Relaxed structures: Pm-3m KMgF3(110) on P42/mnm CoF2(100)

2 cells of KMgF3(110) on 3 of CoF2(100), with [1-10] along [01-1]; the film is strained by +1.6% and −1.4% in the plane and +0.1% along its normal. The learned potential PET-MAD placed the film on the substrate, for up to three pairs of terminations. DFT then relaxed up to 6 Å on each side of the interface, with the rest of the substrate held and the rest of the film rigid, and the same atoms of each slab alone.

The interface (24 Co, 90 F, 14 K and 14 Mg atoms), relaxed in r2SCAN+rVV10:
142
Lattice="3.1789 4.6316 0 -6.3578 4.6316 0 0 0 51.2" pbc="T T F"
F -0.003 1.695 6.528
F -3.181 6.327 6.528
F -0.003 6.327 6.528
Co -1.591 2.273 7.483
Co -4.77 6.904 7.483
Co -1.591 6.904 7.483
F -3.179 3.332 8.36
F 0 3.332 8.36
F -3.179 7.963 8.36
F -4.769 5.594 8.98
F -1.59 5.594 8.98
F 1.589 5.594 8.98
Co -0.001 0.003 9.86
Co -3.179 4.634 9.86
Co -0.001 4.634 9.86
F -4.77 3.704 10.759
F -1.591 3.704 10.759
F 1.588 3.704 10.759
F 0 1.393 11.296
F -3.179 6.025 11.296
F 0 6.025 11.296
Co -1.589 2.316 12.201
Co 1.589 2.316 12.201
Co -1.589 6.947 12.201
F -3.179 3.226 13.111
F 0 3.226 13.111
F -3.179 7.858 13.111
F -4.768 5.542 13.607
F -1.589 5.542 13.607
F 1.589 5.542 13.607
Co 0 0 14.517
Co -3.179 4.632 14.517
Co 0 4.632 14.517
F -4.768 3.721 15.427
F -1.589 3.721 15.427
F 1.589 3.721 15.427
F 0 1.405 15.922
F -3.179 6.037 15.922
F 0 6.037 15.922
Co -1.589 2.316 16.833
Co 1.589 2.316 16.833
Co -1.589 6.947 16.833
F -3.179 3.226 17.743
F 0 3.226 17.743
F -3.179 7.858 17.743
F -4.768 5.542 18.238
F -1.589 5.542 18.238
F 1.589 5.542 18.238
Co 0 0 19.149
Co -3.179 4.632 19.149
Co 0 4.632 19.149
F -4.777 3.728 20.038
F -1.588 3.712 20.049
F 1.596 3.696 20.065
F -0.005 1.363 20.595
F -3.173 6.031 20.599
F -0.003 6.041 20.569
Co -1.61 2.32 21.491
Co -4.755 6.91 21.497
Co -1.593 7.01 21.474
F 0.021 3.203 22.302
F -3.214 3.338 22.316
F -3.182 7.866 22.504
F 1.564 5.51 22.903
F -1.528 5.638 22.873
F -4.806 5.595 23.036
Co -0.034 4.607 23.688
Co -3.134 4.711 23.824
Co 3.127 4.626 23.934
F -1.583 3.62 24.371
F -4.667 3.839 24.949
F 1.245 3.846 24.999
F -0.43 1.255 25.364
F -2.675 5.925 25.353
F -0.013 6.058 26.406
Mg -1.685 7.179 26.532
Mg 1.624 4.925 26.66
K -4.764 6.106 26.741
K -1.6 3.71 26.786
F -3.246 8.304 26.905
F -3.942 3.732 27.949
F 0.698 3.791 28.027
F -0.875 1.463 28.097
F -2.31 6.025 28.076
Mg -3.197 4.898 29.44
F -4.784 6.071 29.437
Mg -0.023 2.599 29.477
F -1.621 3.735 29.524
K -0.034 6.075 29.463
K -3.186 8.37 29.483
F -4.014 3.744 30.841
F -0.798 1.433 30.881
F 0.786 3.754 30.86
F -2.421 6.058 30.873
K -1.61 3.749 32.271
Mg 1.569 4.907 32.271
K -4.789 6.065 32.271
F -0.021 6.065 32.271
Mg -1.61 7.223 32.271
F -3.2 8.381 32.271
F -0.816 1.433 33.668
F -3.994 3.749 33.668
F 0.774 3.749 33.668
F -2.405 6.065 33.668
Mg -0.021 2.591 35.065
F -1.61 3.749 35.065
Mg -3.2 4.907 35.065
F -4.789 6.065 35.065
K -0.021 6.065 35.065
K -3.2 8.381 35.065
F -0.816 1.433 36.463
F -3.994 3.749 36.463
F 0.774 3.749 36.463
F -2.405 6.065 36.463
K -1.61 3.749 37.86
Mg 1.569 4.907 37.86
K -4.789 6.065 37.86
F -0.021 6.065 37.86
Mg -1.61 7.223 37.86
F -3.2 8.381 37.86
F -0.816 1.433 39.258
F -3.994 3.749 39.258
F 0.774 3.749 39.258
F -2.405 6.065 39.258
K 0.003 6.093 40.638
K -3.176 8.409 40.638
Mg -0.018 2.599 40.674
F -1.618 3.742 40.663
Mg -3.197 4.915 40.674
F -4.797 6.058 40.663
F 0.83 3.829 41.945
F -2.349 6.145 41.945
F -0.75 1.53 42.199
F -3.929 3.846 42.199
Mg 1.532 4.869 43.392
Mg -1.647 7.184 43.392
F 0.114 6.263 43.51
F -3.065 8.579 43.51
K -1.57 3.887 43.664
K -4.749 6.203 43.664
F 0.754 3.758 44.677
F -2.425 6.074 44.677

The strained slab of Pm-3m KMgF3(110) alone (42 F, 14 K and 14 Mg atoms), relaxed in r2SCAN+rVV10:
70
Lattice="3.1789 4.6316 0 -6.3578 4.6316 0 0 0 33.6" pbc="T T F"
F 0.741 3.745 7.206
F -2.439 6.061 7.207
K -1.566 3.884 8.194
K -4.745 6.202 8.197
F 0.106 6.256 8.356
F -3.072 8.572 8.357
Mg 1.531 4.869 8.465
Mg -1.648 7.184 8.465
F -0.745 1.543 9.644
F -3.923 3.857 9.646
F 0.839 3.85 9.935
F -2.341 6.167 9.936
Mg -0.017 2.603 11.182
F -1.614 3.75 11.191
Mg -3.195 4.918 11.182
F -4.794 6.064 11.19
K -0.002 6.093 11.221
K -3.179 8.408 11.222
F -0.828 1.414 12.56
F -4.006 3.73 12.56
F 0.759 3.728 12.638
F -2.42 6.044 12.638
K -1.608 3.753 14.003
Mg 1.571 4.911 14.003
K -4.787 6.069 14.003
F -0.019 6.069 14.003
Mg -1.608 7.227 14.003
F -3.198 8.385 14.003
F -0.813 1.437 15.401
F -3.992 3.753 15.401
F 0.776 3.753 15.401
F -2.403 6.069 15.401
Mg -0.019 2.595 16.798
F -1.608 3.753 16.798
Mg -3.198 4.911 16.798
F -4.787 6.069 16.798
K -0.019 6.069 16.798
K -3.198 8.385 16.798
F -0.813 1.437 18.195
F -3.992 3.753 18.195
F 0.776 3.753 18.195
F -2.403 6.069 18.195
K -1.608 3.753 19.593
Mg 1.571 4.911 19.593
K -4.787 6.069 19.593
F -0.019 6.069 19.593
Mg -1.608 7.227 19.593
F -3.198 8.385 19.593
F -0.813 1.437 20.99
F -3.992 3.753 20.99
F 0.776 3.753 20.99
F -2.403 6.069 20.99
Mg -0.016 2.603 22.407
F -1.616 3.746 22.396
Mg -3.195 4.919 22.407
F -4.795 6.062 22.396
K 0.005 6.097 22.37
K -3.174 8.413 22.37
F 0.832 3.833 23.677
F -2.347 6.149 23.677
F -0.748 1.534 23.931
F -3.927 3.85 23.931
Mg 1.534 4.872 25.125
Mg -1.645 7.188 25.125
F 0.116 6.267 25.243
F -3.063 8.583 25.243
K -1.568 3.891 25.397
K -4.747 6.207 25.397
F 0.756 3.762 26.409
F -2.423 6.078 26.409
